Relaxed structures: Cmcm BaZnOS(110) on R3m RbIO3(11-20)

2 cells of BaZnOS(110) on 3 of RbIO3(11-20), with [001] along [1-102]; the film is strained by +3.8% and −0.2% in the plane and −0.4% along its normal. The learned potential PET-MAD placed the film on the substrate, for up to three pairs of terminations. DFT then relaxed up to 6 Å on each side of the interface, with the rest of the substrate held and the rest of the film rigid, and the same atoms of each slab alone.

The interface (20 Ba, 18 I, 74 O, 18 Rb, 20 S and 20 Zn atoms), relaxed in r2SCAN+rVV10:
170
Lattice="0.0132 6.3239 0 -13.4051 0 0 0 0 50.4" pbc="T T F"
O -11.13 1.741 6.759
O -6.661 1.741 6.759
O -2.193 1.741 6.759
I -11.078 0.272 7.818
I -6.609 0.272 7.818
I -2.141 0.272 7.818
O -9.267 6.238 7.883
O -4.798 6.238 7.883
O -0.33 6.238 7.883
Rb -13.37 3.224 7.967
Rb -8.902 3.224 7.967
Rb -4.433 3.224 7.967
O -11.31 1.084 9.439
O -6.841 1.084 9.439
O -2.373 1.084 9.439
O -11.241 4.351 9.609
O -6.773 4.351 9.609
O -2.305 4.351 9.609
O -9.286 2.99 11.04
O -4.817 2.99 11.04
O -0.349 2.99 11.04
I -11.108 3.216 11.041
I -6.64 3.216 11.041
I -2.171 3.216 11.041
Rb -8.954 6.262 11.052
Rb -4.486 6.262 11.052
Rb -0.017 6.262 11.052
O -11.255 4.411 12.426
O -6.787 4.411 12.426
O -2.319 4.411 12.426
O -11.262 1.249 12.824
O -6.794 1.249 12.824
O -2.325 1.249 12.824
I -11.115 0.079 14.204
I -6.647 0.079 14.204
I -2.178 0.079 14.204
Rb -8.929 3.163 14.204
Rb -4.461 3.163 14.204
Rb 0.007 3.163 14.204
O -9.299 6.191 14.204
O -4.831 6.191 14.204
O -0.363 6.191 14.204
O -11.262 1.249 15.583
O -6.794 1.249 15.583
O -2.325 1.249 15.583
O -11.255 4.411 15.982
O -6.787 4.411 15.982
O -2.319 4.411 15.982
Rb -8.936 0.001 17.361
Rb -4.468 0.001 17.361
Rb 0.001 0.001 17.361
O -9.306 3.029 17.361
O -4.838 3.029 17.361
O -0.369 3.029 17.361
I -11.108 3.241 17.361
I -6.64 3.241 17.361
I -2.172 3.241 17.361
O -11.255 4.411 18.74
O -6.787 4.411 18.74
O -2.319 4.411 18.74
O -11.262 1.249 19.139
O -6.794 1.249 19.139
O -2.325 1.249 19.139
Rb -8.91 3.156 20.441
O -9.237 6.161 20.424
I -11.059 0.06 20.502
I -6.641 0.089 20.529
I -2.187 0.093 20.537
Rb -0.02 3.112 20.501
O -4.82 6.167 20.524
O -0.37 6.191 20.543
Rb -4.433 3.135 20.74
O -11.103 1.196 21.921
O -6.744 1.27 21.911
O -2.368 1.263 21.909
O -11.278 4.207 21.896
O -6.609 4.339 22.497
O -2.291 4.44 23.147
O -9.127 3.614 23.322
Rb -13.375 0.226 23.423
O -13.329 3.085 23.437
Rb -8.879 0.208 23.557
I -10.972 3.552 23.558
Rb -4.43 6.146 23.559
I -6.848 3.316 23.961
O -5.053 2.89 24.102
I -1.505 3.392 24.397
O -11.248 5.082 24.458
O -7.008 4.699 25.185
O -0.668 4.724 25.378
Zn -4.242 2.194 25.825
O -3.015 3.714 25.989
Zn -10.822 1.625 26.09
O -3.283 0.556 26.162
O -9.701 0.162 26.338
O -9.864 3.25 26.266
Zn -8.739 4.804 26.456
Zn -2.079 5.47 26.539
S -12.867 1.706 26.984
S -6.086 1.982 27.121
Ba -11.81 4.871 27.226
Ba -5.106 5.203 27.43
Ba -2.31 2.011 28.326
Ba -8.907 1.766 28.37
S -7.968 4.944 28.641
S -1.325 5.13 28.648
Zn -12.118 1.81 29.301
Zn -5.427 1.955 29.352
O -10.975 0.267 29.744
O -4.274 0.361 29.707
O -10.996 3.413 29.683
O -4.263 3.531 29.694
Zn -9.826 4.989 30.034
Zn -3.103 5.111 30.096
S -7.176 1.878 30.878
S -0.474 1.878 30.878
Ba -12.842 5.041 31.196
Ba -6.139 5.041 31.196
Ba -10.204 1.884 32.003
Ba -3.501 1.884 32.003
S -9.168 5.048 32.321
S -2.465 5.048 32.321
Zn -13.276 1.877 33.108
Zn -6.574 1.877 33.108
O -12.104 0.301 33.469
O -5.402 0.301 33.469
O -12.099 3.461 33.471
O -5.396 3.461 33.471
Zn -10.919 5.046 33.833
Zn -4.217 5.046 33.833
S -8.326 1.878 34.62
S -1.623 1.878 34.62
Ba -7.289 5.041 34.938
Ba -0.587 5.041 34.938
Ba -11.353 1.884 35.746
Ba -4.651 1.884 35.746
S -10.317 5.048 36.064
S -3.615 5.048 36.064
Zn -7.723 1.877 36.851
Zn -1.021 1.877 36.851
O -13.254 0.301 37.212
O -6.551 0.301 37.212
O -13.249 3.461 37.214
O -6.546 3.461 37.214
Zn -12.069 5.046 37.576
Zn -5.366 5.046 37.576
S -9.505 1.882 38.342
S -2.803 1.882 38.342
Ba -8.446 5.044 38.689
Ba -1.744 5.044 38.689
Ba -12.511 1.883 39.464
Ba -5.808 1.883 39.464
S -11.508 5.043 39.835
S -4.805 5.043 39.835
Zn -8.957 1.884 40.587
Zn -2.254 1.884 40.587
O -7.728 0.327 40.895
O -1.026 0.327 40.895
O -7.717 3.433 40.896
O -1.014 3.433 40.896
Zn -13.307 5.043 41.372
Zn -6.605 5.043 41.372
S -10.463 1.886 42.332
S -3.761 1.886 42.332
Ba -9.766 5.049 42.407
Ba -3.063 5.049 42.407
Ba -6.858 1.883 43.05
Ba -0.156 1.883 43.05
S -13.093 5.043 43.624
S -6.39 5.043 43.624

The strained slab of Cmcm BaZnOS(110) alone (20 Ba, 20 O, 20 S and 20 Zn atoms), relaxed in r2SCAN+rVV10:
80
Lattice="0.0132 6.3239 0 -13.4051 0 0 0 0 30.72" pbc="T T F"
Zn -10.849 1.859 6.536
Zn -4.146 1.859 6.536
O -9.947 0.259 6.87
O -3.244 0.259 6.87
O -9.943 3.457 6.871
O -3.24 3.458 6.872
Zn -8.952 5.017 7.101
Zn -2.249 5.017 7.101
S -12.825 1.862 7.619
S -6.122 1.862 7.619
Ba -11.823 5.024 8.027
Ba -5.12 5.024 8.027
Ba -8.932 1.856 8.877
Ba -2.23 1.856 8.877
S -7.986 5.016 9.169
S -1.283 5.016 9.169
Zn -12.102 1.859 9.866
Zn -5.4 1.859 9.866
O -10.979 0.262 10.285
O -4.277 0.262 10.285
O -10.97 3.45 10.291
O -4.267 3.45 10.291
Zn -9.791 5.019 10.642
Zn -3.089 5.019 10.642
S -7.158 1.856 11.439
S -0.455 1.856 11.439
Ba -12.824 5.018 11.757
Ba -6.121 5.018 11.757
Ba -10.185 1.862 12.565
Ba -3.483 1.862 12.565
S -9.149 5.025 12.883
S -2.447 5.025 12.883
Zn -13.258 1.855 13.67
Zn -6.555 1.855 13.67
O -12.086 0.279 14.031
O -5.384 0.279 14.031
O -12.081 3.439 14.032
O -5.378 3.439 14.032
Zn -10.901 5.023 14.395
Zn -4.198 5.023 14.395
S -8.308 1.856 15.182
S -1.605 1.856 15.182
Ba -7.271 5.018 15.5
Ba -0.568 5.018 15.5
Ba -11.335 1.862 16.308
Ba -4.633 1.862 16.308
S -10.299 5.025 16.626
S -3.596 5.025 16.626
Zn -7.705 1.855 17.413
Zn -1.002 1.855 17.413
O -13.236 0.279 17.774
O -6.533 0.279 17.774
O -13.23 3.439 17.775
O -6.528 3.439 17.775
Zn -12.051 5.023 18.138
Zn -5.348 5.023 18.138
S -9.487 1.86 18.904
S -2.784 1.86 18.904
Ba -8.428 5.022 19.25
Ba -1.726 5.022 19.25
Ba -12.493 1.86 20.025
Ba -5.79 1.86 20.025
S -11.49 5.021 20.397
S -4.787 5.021 20.397
Zn -8.938 1.862 21.149
Zn -2.236 1.862 21.149
O -7.71 0.305 21.457
O -1.008 0.305 21.457
O -7.698 3.411 21.458
O -0.996 3.411 21.458
Zn -13.289 5.021 21.934
Zn -6.587 5.021 21.934
S -10.445 1.863 22.894
S -3.742 1.863 22.894
Ba -9.748 5.027 22.968
Ba -3.045 5.027 22.968
Ba -6.84 1.86 23.611
Ba -0.138 1.86 23.611
S -13.075 5.021 24.186
S -6.372 5.021 24.186

The interface (20 Ba, 18 I, 74 O, 18 Rb, 20 S and 20 Zn atoms), relaxed in r2SCAN+rVV10:
170
Lattice="0.0132 6.3239 0 -13.4051 0 0 0 0 51.2" pbc="T T F"
O -11.13 1.741 6.892
O -6.661 1.741 6.892
O -2.193 1.741 6.892
I -11.078 0.272 7.952
I -6.609 0.272 7.952
I -2.141 0.272 7.952
O -9.267 6.238 8.017
O -4.798 6.238 8.017
O -0.33 6.238 8.017
Rb -13.37 3.224 8.101
Rb -8.902 3.224 8.101
Rb -4.433 3.224 8.101
O -11.31 1.084 9.572
O -6.841 1.084 9.572
O -2.373 1.084 9.572
O -11.241 4.351 9.742
O -6.773 4.351 9.742
O -2.305 4.351 9.742
O -9.286 2.99 11.174
O -4.817 2.99 11.174
O -0.349 2.99 11.174
I -11.108 3.216 11.175
I -6.64 3.216 11.175
I -2.171 3.216 11.175
Rb -8.954 6.262 11.186
Rb -4.486 6.262 11.186
Rb -0.017 6.262 11.186
O -11.255 4.411 12.559
O -6.787 4.411 12.559
O -2.319 4.411 12.559
O -11.262 1.249 12.958
O -6.794 1.249 12.958
O -2.325 1.249 12.958
I -11.115 0.079 14.337
I -6.647 0.079 14.337
I -2.178 0.079 14.337
Rb -8.929 3.163 14.337
Rb -4.461 3.163 14.337
Rb 0.007 3.163 14.337
O -9.299 6.191 14.337
O -4.831 6.191 14.337
O -0.363 6.191 14.337
O -11.262 1.249 15.716
O -6.794 1.249 15.716
O -2.325 1.249 15.716
O -11.255 4.411 16.115
O -6.787 4.411 16.115
O -2.319 4.411 16.115
Rb -8.936 0.001 17.494
Rb -4.468 0.001 17.494
Rb 0.001 0.001 17.494
O -9.306 3.029 17.494
O -4.838 3.029 17.494
O -0.369 3.029 17.494
I -11.108 3.241 17.494
I -6.64 3.241 17.494
I -2.172 3.241 17.494
O -11.255 4.411 18.874
O -6.787 4.411 18.874
O -2.319 4.411 18.874
O -11.262 1.249 19.272
O -6.794 1.249 19.272
O -2.325 1.249 19.272
Rb -0.008 3.09 20.515
I -2.174 0.03 20.633
I -11.11 0.06 20.645
Rb -4.538 3.122 20.572
O -9.284 6.165 20.618
O -0.352 6.192 20.641
I -6.635 0.128 20.703
Rb -8.9 3.171 20.657
O -4.832 6.171 20.666
O -6.726 1.354 22.045
O -2.376 4.061 22.014
O -2.385 1.095 22.097
O -11.194 1.176 22.081
O -11.316 4.197 22.113
O -6.665 4.561 23
O -0.282 2.925 23.459
I -2.069 3.2 23.584
Rb -8.895 0.126 23.686
I -11.115 3.313 23.672
O -9.292 3.316 23.715
Rb -4.407 0.169 24
Rb -0.016 0.149 24.13
I -6.621 3.364 24.358
O -4.822 3.176 24.506
O -2.077 4.699 24.599
O -11.392 4.695 24.809
O -6.931 4.502 25.759
S -2.216 1.256 26.569
S -8.847 1.275 26.694
Ba -3.191 4.317 26.905
Ba -9.702 4.413 26.861
Zn -6.188 4.377 27.803
Zn -12.748 4.402 28.019
Zn -3.916 1.208 28.147
O -5.032 2.861 28.148
O -4.982 5.862 28.101
Zn -10.531 1.24 28.242
O -11.616 2.904 28.167
O -11.623 5.907 28.165
S -1.226 4.396 29.2
Ba -6.894 1.221 29.338
Ba -0.19 1.234 29.321
S -7.914 4.392 29.261
Ba -4.253 4.369 30.414
S -3.248 1.205 30.52
Ba -10.864 4.378 30.472
S -9.919 1.215 30.583
Zn -0.573 4.373 31.445
Zn -7.272 4.371 31.468
O -12.83 2.792 31.778
O -6.121 2.797 31.815
O -12.813 5.939 31.797
O -6.105 5.934 31.826
Zn -11.652 1.209 32.129
Zn -4.949 1.209 32.129
S -9.045 4.365 32.916
S -2.343 4.365 32.916
Ba -8.022 1.204 33.234
Ba -1.319 1.204 33.234
Ba -12.073 4.371 34.042
Ba -5.37 4.371 34.042
S -11.05 1.211 34.36
S -4.347 1.211 34.36
Zn -8.443 4.364 35.147
Zn -1.74 4.364 35.147
O -7.271 2.788 35.508
O -0.569 2.788 35.508
O -7.266 5.948 35.509
O -0.563 5.948 35.509
Zn -12.801 1.209 35.872
Zn -6.099 1.209 35.872
S -10.195 4.365 36.659
S -3.492 4.365 36.659
Ba -9.172 1.204 36.977
Ba -2.469 1.204 36.977
Ba -13.223 4.371 37.784
Ba -6.52 4.371 37.784
S -12.199 1.211 38.103
S -5.497 1.211 38.103
Zn -9.592 4.364 38.89
Zn -2.89 4.364 38.89
O -8.421 2.788 39.251
O -1.718 2.788 39.251
O -8.415 5.948 39.252
O -1.713 5.948 39.252
Zn -7.275 1.204 39.578
Zn -0.573 1.204 39.578
S -11.336 4.369 40.429
S -4.634 4.369 40.429
Ba -10.393 1.207 40.542
Ba -3.691 1.207 40.542
Ba -7.656 4.37 41.748
Ba -0.954 4.37 41.748
S -13.287 1.204 41.822
S -6.585 1.204 41.822
Zn -10.754 4.373 42.782
Zn -4.051 4.373 42.782
Zn -8.483 1.209 42.943
Zn -1.78 1.209 42.943
O -9.642 2.684 42.884
O -2.939 2.684 42.884
O -9.639 6.06 42.877
O -2.936 6.06 42.877
Ba -11.436 1.214 44.265
Ba -4.734 1.214 44.265
S -12.416 4.371 44.288
S -5.714 4.371 44.288

The strained slab of Cmcm BaZnOS(110) alone (20 Ba, 20 O, 20 S and 20 Zn atoms), relaxed in r2SCAN+rVV10:
80
Lattice="0.0132 6.3239 0 -13.4051 0 0 0 0 30.72" pbc="T T F"
S -8.858 1.131 6.576
S -2.158 1.128 6.575
Ba -9.851 4.296 6.609
Ba -3.149 4.29 6.609
Zn -12.797 4.298 7.936
Zn -6.095 4.295 7.936
O -11.625 2.825 8
O -4.923 2.822 7.999
O -11.619 5.766 7.997
O -4.915 5.761 7.999
Zn -10.53 1.132 8.083
Zn -3.829 1.128 8.082
S -7.996 4.297 9.044
S -1.293 4.297 9.043
Ba -6.915 1.135 9.131
Ba -0.213 1.136 9.126
Ba -10.88 4.29 10.336
Ba -4.177 4.29 10.335
S -9.942 1.128 10.439
S -3.239 1.127 10.439
Zn -7.294 4.294 11.293
Zn -0.591 4.294 11.293
O -12.841 2.728 11.641
O -6.139 2.727 11.639
O -12.834 5.855 11.647
O -6.132 5.856 11.646
Zn -11.673 1.131 11.982
Zn -4.971 1.131 11.982
S -9.067 4.287 12.769
S -2.364 4.287 12.769
Ba -8.043 1.126 13.087
Ba -1.341 1.126 13.087
Ba -12.094 4.293 13.895
Ba -5.392 4.293 13.895
S -11.071 1.133 14.213
S -4.369 1.133 14.213
Zn -8.464 4.287 15
Zn -1.762 4.287 15
O -7.293 2.711 15.361
O -0.59 2.711 15.361
O -7.287 5.871 15.363
O -0.585 5.871 15.363
Zn -12.823 1.131 15.725
Zn -6.12 1.131 15.725
S -10.216 4.287 16.512
S -3.514 4.287 16.512
Ba -9.193 1.126 16.83
Ba -2.49 1.126 16.83
Ba -13.244 4.293 17.637
Ba -6.541 4.293 17.637
S -12.221 1.133 17.956
S -5.518 1.133 17.956
Zn -9.614 4.287 18.743
Zn -2.911 4.287 18.743
O -8.442 2.711 19.104
O -1.74 2.711 19.104
O -8.437 5.871 19.105
O -1.734 5.871 19.105
Zn -7.297 1.127 19.431
Zn -0.594 1.127 19.431
S -11.358 4.292 20.282
S -4.655 4.292 20.282
Ba -10.415 1.13 20.395
Ba -3.712 1.13 20.395
Ba -7.678 4.293 21.601
Ba -0.975 4.293 21.601
S -13.309 1.127 21.675
S -6.606 1.127 21.675
Zn -10.775 4.296 22.635
Zn -4.073 4.296 22.635
O -9.663 2.607 22.737
O -2.961 2.607 22.737
O -9.66 5.983 22.73
O -2.958 5.983 22.73
Zn -8.504 1.131 22.796
Zn -1.802 1.131 22.796
Ba -11.458 1.137 24.119
Ba -4.755 1.137 24.119
S -12.438 4.294 24.141
S -5.735 4.294 24.141

The interface (20 Ba, 18 I, 74 O, 18 Rb, 20 S and 20 Zn atoms), relaxed in r2SCAN+rVV10:
170
Lattice="0.0132 6.3239 0 -13.4051 0 0 0 0 51.2" pbc="T T F"
O -11.13 1.741 6.896
O -6.661 1.741 6.896
O -2.193 1.741 6.896
I -11.078 0.272 7.956
I -6.609 0.272 7.956
I -2.141 0.272 7.956
O -9.267 6.238 8.021
O -4.798 6.238 8.021
O -0.33 6.238 8.021
Rb -13.37 3.224 8.105
Rb -8.902 3.224 8.105
Rb -4.433 3.224 8.105
O -11.31 1.084 9.576
O -6.841 1.084 9.576
O -2.373 1.084 9.576
O -11.241 4.351 9.746
O -6.773 4.351 9.746
O -2.305 4.351 9.746
O -9.286 2.99 11.178
O -4.817 2.99 11.178
O -0.349 2.99 11.178
I -11.108 3.216 11.179
I -6.64 3.216 11.179
I -2.171 3.216 11.179
Rb -8.954 6.262 11.19
Rb -4.486 6.262 11.19
Rb -0.017 6.262 11.19
O -11.255 4.411 12.563
O -6.787 4.411 12.563
O -2.319 4.411 12.563
O -11.262 1.249 12.962
O -6.794 1.249 12.962
O -2.325 1.249 12.962
I -11.115 0.079 14.341
I -6.647 0.079 14.341
I -2.178 0.079 14.341
Rb -8.929 3.163 14.341
Rb -4.461 3.163 14.341
Rb 0.007 3.163 14.341
O -9.299 6.191 14.341
O -4.831 6.191 14.341
O -0.363 6.191 14.341
O -11.262 1.249 15.72
O -6.794 1.249 15.72
O -2.325 1.249 15.72
O -11.255 4.411 16.119
O -6.787 4.411 16.119
O -2.319 4.411 16.119
Rb -8.936 0.001 17.499
Rb -4.468 0.001 17.499
Rb 0.001 0.001 17.499
O -9.306 3.029 17.499
O -4.838 3.029 17.499
O -0.369 3.029 17.499
I -11.108 3.241 17.499
I -6.64 3.241 17.499
I -2.172 3.241 17.499
O -11.255 4.411 18.878
O -6.787 4.411 18.878
O -2.319 4.411 18.878
O -11.262 1.249 19.276
O -6.794 1.249 19.276
O -2.325 1.249 19.276
Rb -4.473 3.144 20.475
Rb -13.363 3.135 20.619
Rb -8.981 3.123 20.64
O -0.323 6.164 20.567
I -11.123 0.074 20.677
I -6.671 0.099 20.68
I -2.126 0.094 20.674
O -9.296 6.247 20.697
O -4.843 6.198 20.697
O -6.808 1.293 22.046
O -11.335 1.185 22.103
O -2.185 1.281 22.051
O -11.177 4.167 22.258
O -7.189 4.45 22.392
O -1.686 4.333 22.657
O -4.801 3.454 23.192
Rb -4.469 0.413 23.579
Rb -8.904 0.134 23.765
I -6.492 3.605 23.836
I -11.09 3.383 23.906
Rb -0.076 0.154 24.048
O -9.317 3.016 24.002
I -2.38 3.44 24.076
O -11.153 4.969 24.795
O -0.878 2.865 24.934
O -6.33 5.054 24.897
O -2.792 4.89 25.081
S -4.957 2.091 26.477
S -11.379 2.056 26.646
Ba -4.525 5.235 27.115
Ba -11.03 5.258 27.356
Ba -1.359 2.353 27.708
Ba -8.22 2.181 27.892
S -7.581 5.342 27.968
S -0.647 5.466 28.008
Zn -4.602 2.093 28.785
Zn -11.329 2.126 28.973
O -3.412 3.647 29.178
O -3.679 0.438 29.309
O -10.194 3.705 29.432
O -10.255 0.55 29.492
Zn -2.321 5.317 29.564
Zn -8.998 5.313 29.753
S -13.168 2.202 30.405
S -6.391 2.196 30.38
Ba -12.189 5.349 30.808
Ba -5.445 5.341 30.764
Ba -2.818 2.15 31.509
Ba -9.484 2.162 31.61
S -1.8 5.315 31.851
S -8.419 5.323 31.957
Zn -12.584 2.167 32.667
Zn -5.881 2.167 32.667
O -11.412 0.591 33.029
O -4.71 0.591 33.029
O -11.407 3.751 33.03
O -4.704 3.751 33.03
Zn -10.227 5.335 33.392
Zn -3.524 5.335 33.392
S -7.634 2.167 34.18
S -0.931 2.167 34.18
Ba -13.3 5.33 34.498
Ba -6.597 5.33 34.498
Ba -10.661 2.173 35.305
Ba -3.959 2.173 35.305
S -9.625 5.337 35.623
S -2.922 5.337 35.623
Zn -7.031 2.167 36.41
Zn -0.329 2.167 36.41
O -12.562 0.591 36.771
O -5.859 0.591 36.771
O -12.556 3.751 36.773
O -5.854 3.751 36.773
Zn -11.377 5.335 37.135
Zn -4.674 5.335 37.135
S -8.783 2.167 37.922
S -2.081 2.167 37.922
Ba -7.747 5.33 38.24
Ba -1.044 5.33 38.24
Ba -11.811 2.173 39.048
Ba -5.108 2.173 39.048
S -10.775 5.337 39.366
S -4.072 5.337 39.366
Zn -8.146 2.172 40.168
Zn -1.444 2.172 40.168
O -6.972 0.601 40.512
O -0.27 0.601 40.512
O -6.964 3.741 40.509
O -0.262 3.741 40.509
Zn -12.532 5.332 40.94
Zn -5.829 5.332 40.94
S -9.952 2.175 41.634
S -3.249 2.175 41.634
Ba -8.999 5.34 41.932
Ba -2.296 5.34 41.932
Ba -12.809 2.172 42.78
Ba -6.107 2.172 42.78
S -11.809 5.328 43.178
S -5.106 5.328 43.178
Zn -8.984 2.18 43.711
Zn -2.282 2.18 43.711
O -7.987 0.617 43.924
O -1.284 0.617 43.924
O -7.988 3.742 43.919
O -1.285 3.742 43.919
Zn -7.08 5.338 44.273
Zn -0.378 5.338 44.273

The strained slab of Cmcm BaZnOS(110) alone (20 Ba, 20 O, 20 S and 20 Zn atoms), relaxed in r2SCAN+rVV10:
80
Lattice="0.0132 6.3239 0 -13.4051 0 0 0 0 30.72" pbc="T T F"
S -11.631 2.116 6.534
S -4.932 2.115 6.531
Ba -11.151 5.281 7.11
Ba -4.449 5.279 7.109
Ba -8.236 2.123 7.746
Ba -1.534 2.126 7.747
S -7.55 5.281 7.818
S -0.849 5.283 7.821
Zn -11.403 2.111 8.787
Zn -4.701 2.109 8.787
O -10.316 0.488 9.261
O -3.615 0.486 9.261
O -10.275 3.706 9.262
O -3.572 3.704 9.259
Zn -9.053 5.271 9.572
Zn -2.35 5.271 9.572
S -13.205 2.115 10.321
S -6.503 2.116 10.32
Ba -12.199 5.277 10.697
Ba -5.497 5.276 10.697
Ba -9.559 2.114 11.474
Ba -2.856 2.114 11.473
S -8.506 5.273 11.815
S -1.803 5.272 11.816
Zn -12.641 2.11 12.584
Zn -5.939 2.11 12.584
O -11.469 0.534 12.945
O -4.767 0.534 12.945
O -11.464 3.694 12.946
O -4.761 3.694 12.946
Zn -10.284 5.279 13.309
Zn -3.581 5.279 13.309
S -7.691 2.111 14.096
S -0.988 2.111 14.096
Ba -13.357 5.274 14.414
Ba -6.654 5.274 14.414
Ba -10.718 2.117 15.221
Ba -4.016 2.117 15.221
S -9.682 5.28 15.54
S -2.979 5.28 15.54
Zn -7.088 2.11 16.326
Zn -0.386 2.11 16.326
O -12.619 0.534 16.688
O -5.916 0.534 16.688
O -12.614 3.694 16.689
O -5.911 3.694 16.689
Zn -11.434 5.279 17.051
Zn -4.731 5.279 17.051
S -8.84 2.111 17.839
S -2.138 2.111 17.839
Ba -7.804 5.274 18.157
Ba -1.101 5.274 18.157
Ba -11.868 2.117 18.964
Ba -5.165 2.117 18.964
S -10.832 5.28 19.282
S -4.129 5.28 19.282
Zn -8.203 2.115 20.084
Zn -1.501 2.115 20.084
O -7.029 0.545 20.429
O -0.327 0.545 20.429
O -7.021 3.684 20.425
O -0.319 3.684 20.425
Zn -12.589 5.275 20.856
Zn -5.886 5.275 20.856
S -10.009 2.118 21.55
S -3.307 2.118 21.55
Ba -9.056 5.283 21.848
Ba -2.353 5.283 21.848
Ba -12.866 2.115 22.696
Ba -6.164 2.115 22.696
S -11.866 5.271 23.094
S -5.163 5.271 23.094
Zn -9.041 2.123 23.628
Zn -2.339 2.123 23.628
O -8.044 0.56 23.841
O -1.341 0.56 23.841
O -8.045 3.685 23.835
O -1.343 3.685 23.835
Zn -7.138 5.281 24.189
Zn -0.435 5.281 24.189
